Relaxed point defects in Mg25As14Sn2 (P1)

Each is one defect in a periodic cell, named by the atoms that it adds and removes. Nearby atoms may have rearranged, and its site needn't be the most stable one. Unless it was free, the lattice is the bulk crystal's, which may come from another functional.

One interstitial H atom (As28HMg50Sn4, charge +1), loosely relaxed in r2SCAN+rVV10:
83
Lattice="-7.2138 5.0981 -8.8361 7.1908 -5.1349 -8.8386 -7.1978 -10.2261 -0.0298" pbc="T T T"
Mg -4.534 -6.297 -15.564
Mg -2.435 -3.987 -15.558
Mg -6.211 -8.98 -15.477
Mg -0.944 -1.274 -15.4
Sn -7.338 -6.385 -15.307
Mg -4.545 -2.431 -13.505
Mg -4.222 -10.342 -13.444
As -3.68 -5.009 -13.414
As -0.108 -7.644 -13.277
Sn -7.063 -10.324 -13.187
As -7.179 -2.648 -13.236
As 3.607 -2.648 -13.2
Mg -8.423 -7.976 -13.082
Mg -2.698 -7.409 -13.132
Mg 0.934 -2.844 -13.106
Mg -6.303 -5.135 -12.912
Mg -0.705 -9.191 -11.19
As -3.403 -9.099 -11.22
Mg -10.046 -6.14 -11.216
Mg 0.784 -6.142 -11.22
Mg -2.761 -4.04 -11.189
As -3.798 -1.529 -11.152
Mg -4.36 1.035 -11.157
As -7.051 1.121 -11.195
Mg -5.998 -8.894 -10.964
As -7.394 -6.594 -11.034
As 3.423 -6.589 -10.998
Mg -2.937 -11.722 -10.925
As -0.161 -3.712 -10.883
Mg -6.532 -1.491 -10.923
Mg -1.199 -1.158 -10.882
Mg -2.843 -7.738 -9.077
As -0.141 -7.584 -9.113
Mg -6.335 -5.236 -9.085
Mg 4.47 -5.248 -9.066
As -3.737 2.604 -9.092
Mg -9.667 -2.431 -8.963
Mg -6.437 2.456 -9.041
As -7.053 -10.214 -8.905
As -14.343 -5.143 -8.854
Mg 1.129 -2.452 -8.95
Mg -0.881 -12.832 -8.84
Mg -8.353 -7.883 -8.839
Mg 2.444 -7.845 -8.826
As -3.565 -5.117 -8.824
Mg -4.457 -2.511 -8.819
As -10.75 -0.001 -8.842
Mg -11.567 -5.131 -8.733
Mg -0.813 -5.094 -8.712
As -7.118 -2.744 -8.686
As 3.68 -2.753 -8.647
H 0.015 -10.192 -7.74
As -7.133 -6.576 -6.886
As 3.673 -6.568 -6.865
Mg -0.728 -8.568 -6.764
Mg -0.982 -1.097 -6.796
Mg -4.286 1.541 -6.758
Mg -6.01 -9.074 -6.733
As -3.405 -8.793 -6.693
As -10.673 -3.658 -6.672
As 0.089 -3.636 -6.656
As -7.037 1.436 -6.676
Mg -3.03 -11.372 -6.61
Mg -4.533 -6.347 -6.567
Mg -2.673 -3.769 -6.552
Mg -6.537 -1.127 -6.627
Mg -7.964 -4.102 -6.478
Mg 2.777 -4.125 -6.458
Sn -3.703 -1.169 -6.547
Mg -8.151 -7.534 -4.67
As -7.276 -10.096 -4.616
Mg -0.669 -5.213 -4.595
Mg -4.668 -2.724 -4.363
As 3.434 -2.503 -4.411
Mg -2.664 -7.921 -4.251
Sn -3.491 -5.227 -4.297
Mg 0.82 -2.29 -4.295
Mg -2.72 -0.042 -4.125
Mg -6.337 -9.153 -2.389
As -7.397 -6.642 -2.288
Mg -4.797 -6.282 -2.055
Mg -2.445 -3.793 -2.085
As -3.745 -8.82 -2.042

One interstitial H atom (As28HMg50Sn4, charge -1), loosely relaxed in r2SCAN+rVV10:
83
Lattice="-7.2138 5.0981 -8.8361 7.1908 -5.1349 -8.8386 -7.1978 -10.2261 -0.0298" pbc="T T T"
As -7.177 -10.246 -17.668
Mg -4.628 -6.199 -15.654
As -3.554 -8.685 -15.572
Mg -2.437 -3.972 -15.542
Mg -6.236 -8.906 -15.382
Mg -0.938 -1.237 -15.346
Mg -3.916 -10.391 -13.52
Mg -4.577 -2.423 -13.494
As -3.72 -4.985 -13.425
As -0.14 -7.555 -13.268
Sn -6.956 -10.371 -13.151
Mg -8.287 -7.931 -13.193
Mg -2.764 -7.383 -13.15
As -7.201 -2.629 -13.226
Mg 0.9 -2.866 -13.069
As 3.532 -2.758 -13.106
Mg -6.364 -5.166 -12.963
Mg -0.77 -9.207 -11.287
As -3.441 -9.064 -11.194
Mg -10.029 -6.153 -11.216
Mg 0.772 -6.162 -11.185
Mg -2.774 -4.046 -11.185
As -7.033 1.148 -11.197
As -3.793 -1.522 -11.148
Mg -4.343 1.049 -11.143
Mg -6.02 -8.902 -10.952
As -7.395 -6.588 -11.01
As 3.422 -6.581 -10.989
Mg -2.964 -11.702 -10.89
Mg -6.55 -1.49 -10.904
Mg -1.175 -1.172 -10.924
As -0.183 -3.748 -10.847
Mg -2.824 -7.758 -9.052
As -0.134 -7.64 -9.108
Mg -6.357 -5.223 -9.059
Mg 4.476 -5.227 -9.058
As -3.753 2.634 -9.056
Mg -9.657 -2.45 -8.959
Mg -6.459 2.487 -9.026
As -7.087 -10.233 -8.895
Mg -8.355 -7.885 -8.851
Mg 1.107 -2.46 -8.939
As -10.668 0.027 -8.876
Mg -0.862 -12.752 -8.793
Mg 2.452 -7.861 -8.826
As -3.554 -5.122 -8.819
Mg -4.476 -2.518 -8.823
Mg -11.621 -5.088 -8.732
Mg -0.805 -5.145 -8.686
As -7.122 -2.755 -8.669
As 3.664 -2.743 -8.627
As -7.085 -6.616 -6.939
As 3.667 -6.559 -6.855
Mg -0.692 -8.707 -6.778
Mg -0.985 -1.095 -6.763
Mg -6.03 -9.072 -6.719
As -3.428 -8.791 -6.68
As -7.049 1.439 -6.67
Mg -4.306 1.548 -6.714
Mg -2.946 -11.355 -6.602
Mg -4.52 -6.36 -6.581
Mg -2.679 -3.763 -6.561
As 0.087 -3.643 -6.644
Sn -3.716 -1.169 -6.551
Mg -6.569 -1.148 -6.644
Sn -0.124 -11.42 -6.519
Mg 2.783 -4.105 -6.444
Mg -8.144 -4.31 -6.181
H -8.988 -5.314 -4.789
Mg -8.298 -7.199 -4.684
As -7.287 -10.068 -4.616
Mg -0.673 -5.199 -4.58
Mg -4.703 -2.706 -4.368
As 3.483 -2.526 -4.403
Mg -2.671 -7.911 -4.266
Sn -3.51 -5.208 -4.298
Mg 0.869 -2.244 -4.29
Mg -2.691 -0.054 -4.123
Mg -6.382 -9.115 -2.397
As -7.397 -6.63 -2.255
As -3.761 -8.821 -2.06
Mg -2.428 -3.757 -2.111
Mg -4.8 -6.264 -2.034

One interstitial H atom (As28HMg50Sn4, atomic moments summing to 0.5 μB), loosely relaxed in r2SCAN+rVV10:
83
Lattice="-7.2138 5.0981 -8.8361 7.1908 -5.1349 -8.8386 -7.1978 -10.2261 -0.0298" pbc="T T T"
As -7.17 -10.252 -17.658
Mg -4.574 -6.232 -15.566
Mg -2.405 -3.981 -15.627
As -3.508 -8.768 -15.5
Mg -6.256 -8.924 -15.401
Mg -0.94 -1.278 -15.381
Sn -7.327 -6.301 -15.296
As -3.574 -4.978 -13.51
Mg -4.519 -2.411 -13.508
Mg -4.241 -10.334 -13.44
As -0.107 -7.685 -13.277
Mg -8.426 -8.022 -13.158
Mg -2.694 -7.395 -13.164
As -7.169 -2.616 -13.238
As 3.593 -2.638 -13.176
Mg 0.9 -2.894 -13.058
Sn 0.131 -0.163 -13.119
Mg -6.104 -4.989 -12.595
Mg -0.731 -9.18 -11.171
As -3.429 -9.049 -11.211
Mg -10.086 -6.159 -11.233
Mg 0.73 -6.158 -11.206
As -7.062 1.139 -11.178
As -0.223 -11.765 -11.1
As -7.488 -6.667 -11.087
Mg -3.098 -4.111 -11.112
As -3.816 -1.486 -11.13
Mg -4.371 1.054 -11.142
Mg -6.039 -8.916 -10.962
As 3.392 -6.562 -10.988
H -5.321 -4.384 -10.973
Mg -2.953 -11.685 -10.914
As -0.302 -3.767 -10.877
Mg -6.523 -1.515 -10.921
Mg -1.242 -1.214 -10.864
Mg -6.199 -5.109 -9.398
As -0.148 -7.633 -9.074
Mg 4.464 -5.226 -9.063
As -3.76 2.627 -9.073
Mg -2.849 -7.732 -9.023
Mg 1.078 -2.494 -8.985
Mg -9.68 -2.425 -8.957
Mg -6.442 2.472 -9.03
As -7.081 -10.236 -8.9
Mg -8.375 -7.888 -8.854
As -10.761 0.008 -8.869
Mg -0.909 -12.809 -8.791
Mg 2.433 -7.843 -8.818
Mg -4.464 -2.501 -8.791
Mg -11.591 -5.108 -8.706
As -3.499 -5.108 -8.666
Mg -0.821 -5.126 -8.669
As -7.133 -2.716 -8.662
As 3.648 -2.733 -8.654
As -7.147 -6.572 -6.94
As 3.679 -6.551 -6.877
Mg -0.982 -1.103 -6.775
Mg -6.036 -9.058 -6.738
As -3.443 -8.774 -6.66
Mg -0.721 -8.648 -6.723
As -7.022 1.438 -6.673
Mg -4.296 1.555 -6.739
Mg -3.005 -11.336 -6.623
As 0.095 -3.634 -6.634
Mg -6.547 -1.128 -6.606
Mg -4.578 -6.323 -6.544
Mg -7.97 -4.12 -6.53
Mg 2.765 -4.107 -6.463
Mg -2.65 -3.759 -6.499
Sn -3.704 -1.156 -6.524
Mg -8.159 -7.516 -4.693
As -7.286 -10.087 -4.597
Mg -0.664 -5.213 -4.572
As 3.422 -2.505 -4.427
Sn -3.496 -5.223 -4.273
Mg -4.678 -2.725 -4.349
Mg 0.818 -2.286 -4.29
Mg -2.649 -7.911 -4.239
Mg -2.728 -0.025 -4.111
Mg -6.361 -9.141 -2.363
Mg -4.809 -6.274 -2.058
Mg -2.457 -3.761 -2.095
As -3.763 -8.821 -2.036
